Relaxed structures: I41/amd BaCu2O2(001) on C2/c Ba2ZnO3(001)

2 cells of BaCu2O2(001) on 2 of Ba2ZnO3(001), with [100] along [100]; the film is strained by +1.9% and −0.5% in the plane and −0.4% along its normal. The learned potential PET-MAD placed the film on the substrate, for up to three pairs of terminations. DFT then relaxed up to 6 Å on each side of the interface, with the rest of the substrate held and the rest of the film rigid, and the same atoms of each slab alone.

The interface (40 Ba, 32 Cu, 68 O and 12 Zn atoms), relaxed in r2SCAN+rVV10:
152
Lattice="5.8028 0 0 0 11.3282 0 0 0 50.4" pbc="T T F"
O 0.705 4.355 6.719
O 3.606 10.02 6.719
Ba 3.178 4.28 7.034
Ba 0.277 9.944 7.034
O 2.915 1.947 7.883
O 0.014 7.611 7.883
Zn 3.253 0.021 8.052
Ba 0.329 2.322 8.094
Zn 0.351 5.685 8.052
Ba 3.23 7.986 8.094
O 4.865 4.572 9.212
O 2.006 5.615 9.178
O 1.963 10.236 9.212
O 4.907 11.279 9.178
Zn 3.605 5.649 10.297
Zn 0.703 11.313 10.297
Ba 3.586 2.306 10.482
Ba 0.684 7.97 10.482
O 0.956 1.919 10.694
O 3.857 7.583 10.694
Ba 0.692 4.479 11.404
Ba 3.593 10.143 11.404
O 3.439 4.546 11.939
O 0.537 10.21 11.939
O 3.748 1.118 12.8
O 0.846 6.782 12.8
Ba 0.7 1.177 13.313
Ba 3.602 6.841 13.313
O 0.402 3.725 14.035
O 3.303 9.389 14.035
Ba 3.605 3.339 14.283
Ba 0.704 9.003 14.283
Zn 0.693 5.641 14.416
Zn 3.594 11.305 14.416
O 2.332 1.077 15.503
O 2.332 5.631 15.503
O 5.234 6.741 15.503
O 5.234 11.295 15.503
Zn 3.972 5.641 16.59
Zn 1.07 11.305 16.59
Ba 1.06 3.339 16.723
Ba 3.961 9.003 16.723
O 4.263 3.725 16.97
O 1.361 9.389 16.97
Ba 3.964 1.177 17.693
Ba 1.063 6.841 17.693
O 0.917 1.118 18.205
O 3.818 6.782 18.205
O 1.226 4.546 19.067
O 4.127 10.21 19.067
Ba 3.968 4.492 19.575
Ba 1.08 10.158 19.576
O 3.671 1.907 20.314
O 0.775 7.585 20.276
Ba 1.054 2.336 20.56
Ba 4.021 7.999 20.56
Zn 1.062 5.665 20.69
Zn 3.971 11.309 20.701
O 5.606 4.568 21.77
O 2.71 5.736 21.751
O 2.678 10.239 21.76
O 5.557 11.249 21.849
Zn 1.454 0.042 22.846
Zn 4.343 5.679 22.835
Ba 4.266 2.265 22.911
Ba 1.455 7.984 22.877
O 1.568 1.96 23.21
O 4.764 7.536 23.276
Ba 1.462 4.492 24.092
Ba 4.279 10.122 24.155
O 4.096 4.502 24.406
O 1.433 10.236 24.467
O 4.05 1.184 25.596
Cu 3.92 3.051 25.671
O 1.848 6.899 25.663
Cu 1.782 8.759 25.65
Ba 4.93 6.619 25.943
Ba 0.851 1.01 25.976
O 0.531 3.783 26.395
O 5.15 9.298 26.437
Cu 2.015 3.792 27.395
Cu 3.676 9.44 27.431
Cu 5.009 3.854 27.684
Cu 0.683 9.51 27.691
Ba 3.393 1.056 28.494
Ba 2.352 6.734 28.459
O 0.356 1.073 28.648
O 3.383 3.905 28.558
O 2.302 9.666 28.57
O 5.392 6.727 28.651
Cu 0.187 2.489 29.793
Cu 5.604 5.34 29.826
Cu 5.555 8.141 29.803
Cu 0.14 11.011 29.83
O 5.771 3.899 30.937
O 5.771 9.563 30.937
Ba 2.87 3.899 31.032
Ba 2.87 9.563 31.032
O 2.87 1.067 31.158
O 2.87 6.731 31.158
Cu 1.419 1.067 32.28
Cu 4.32 1.067 32.281
Cu 1.419 6.731 32.28
Cu 4.32 6.731 32.281
O 5.771 1.067 33.402
O 5.771 6.732 33.402
Ba 5.771 3.899 33.528
Ba 5.771 9.563 33.528
O 2.869 3.899 33.623
O 2.869 9.563 33.623
Cu 2.869 2.485 34.779
Cu 2.87 5.314 34.778
Cu 2.869 8.149 34.779
Cu 2.87 10.979 34.778
O 2.87 1.067 35.932
O 2.87 6.731 35.932
Ba 5.771 1.067 36.027
Ba 5.771 6.731 36.027
O 5.771 3.899 36.153
O 5.771 9.563 36.153
Cu 1.418 3.899 37.276
Cu 4.32 3.899 37.275
Cu 1.418 9.563 37.276
Cu 4.32 9.563 37.275
O 2.87 3.9 38.397
O 2.87 9.564 38.397
Ba 2.869 1.067 38.523
Ba 2.869 6.731 38.523
O 5.771 1.067 38.617
O 5.771 6.731 38.617
Cu 5.784 2.465 39.823
Cu 5.784 5.333 39.816
Cu 5.784 8.129 39.823
Cu 5.784 10.997 39.816
O 2.916 1.158 41.035
O 5.785 3.903 40.977
O 2.916 6.822 41.035
O 5.785 9.567 40.977
Ba 2.9 3.898 41.052
Ba 2.9 9.562 41.052
Cu 1.387 1.106 42.061
Cu 4.434 1.115 42.061
Cu 1.387 6.77 42.061
Cu 4.434 6.779 42.061
O 5.802 1.128 43.233
O 5.802 6.792 43.233
Cu 2.977 0.053 43.594
O 2.546 3.969 43.627
Cu 2.977 5.717 43.594
O 2.546 9.633 43.627
Ba 0.06 3.857 43.679
Ba 0.06 9.522 43.679

The strained slab of I41/amd BaCu2O2(001) alone (16 Ba, 32 Cu and 32 O atoms), relaxed in r2SCAN+rVV10:
80
Lattice="5.8028 0 0 0 11.3282 0 0 0 32" pbc="T T F"
Ba 5.68 1 7.134
O 3.118 1.103 7.13
Ba 5.68 6.666 7.134
O 3.119 6.769 7.13
Cu 2.785 2.858 7.163
Cu 2.788 8.524 7.163
O 5.735 3.938 7.542
O 5.737 9.601 7.543
Cu 1.322 3.927 8.685
Cu 4.338 3.922 8.702
Cu 1.323 9.591 8.686
Cu 4.341 9.586 8.703
Ba 2.833 1.04 9.739
O 2.819 3.96 9.731
Ba 2.832 6.704 9.738
O 2.821 9.625 9.732
O 5.739 1.052 9.806
O 5.739 6.716 9.806
Cu 5.752 2.479 10.966
Cu 5.752 5.284 10.966
Cu 5.752 8.143 10.966
Cu 5.752 10.948 10.966
O 5.772 3.88 12.158
O 5.772 9.544 12.158
Ba 2.871 3.88 12.253
Ba 2.871 9.544 12.253
O 2.87 1.048 12.379
O 2.87 6.712 12.379
Cu 1.419 1.048 13.501
Cu 4.321 1.048 13.502
Cu 1.419 6.712 13.501
Cu 4.321 6.712 13.502
O 5.772 1.048 14.623
O 5.772 6.712 14.623
Ba 5.772 3.88 14.749
Ba 5.772 9.544 14.749
O 2.87 3.88 14.844
O 2.87 9.544 14.844
Cu 2.87 2.466 16.001
Cu 2.871 5.295 15.999
Cu 2.87 8.13 16.001
Cu 2.871 10.959 15.999
O 2.87 1.048 17.153
Ba 5.772 1.048 17.248
O 2.87 6.712 17.153
Ba 5.772 6.712 17.248
O 5.772 3.88 17.374
O 5.772 9.544 17.374
Cu 1.419 3.88 18.497
Cu 4.321 3.88 18.496
Cu 1.419 9.544 18.497
Cu 4.321 9.544 18.496
O 2.87 3.88 19.618
O 2.87 9.544 19.618
Ba 2.87 1.048 19.744
Ba 2.87 6.712 19.744
O 5.772 1.048 19.838
O 5.772 6.712 19.838
Cu 5.785 2.446 21.044
Cu 5.785 5.313 21.038
Cu 5.785 8.11 21.044
Cu 5.785 10.977 21.038
O 5.785 3.884 22.198
O 5.785 9.548 22.198
O 2.917 1.138 22.256
Ba 2.901 3.878 22.273
O 2.917 6.802 22.256
Ba 2.901 9.542 22.273
Cu 1.388 1.086 23.282
Cu 4.435 1.095 23.282
Cu 1.388 6.75 23.282
Cu 4.435 6.759 23.282
O 0 1.109 24.454
O 0 6.773 24.454
Cu 2.978 0.033 24.816
O 2.547 3.95 24.848
Cu 2.978 5.697 24.816
O 2.547 9.614 24.848
Ba 0.061 3.838 24.9
Ba 0.061 9.502 24.9
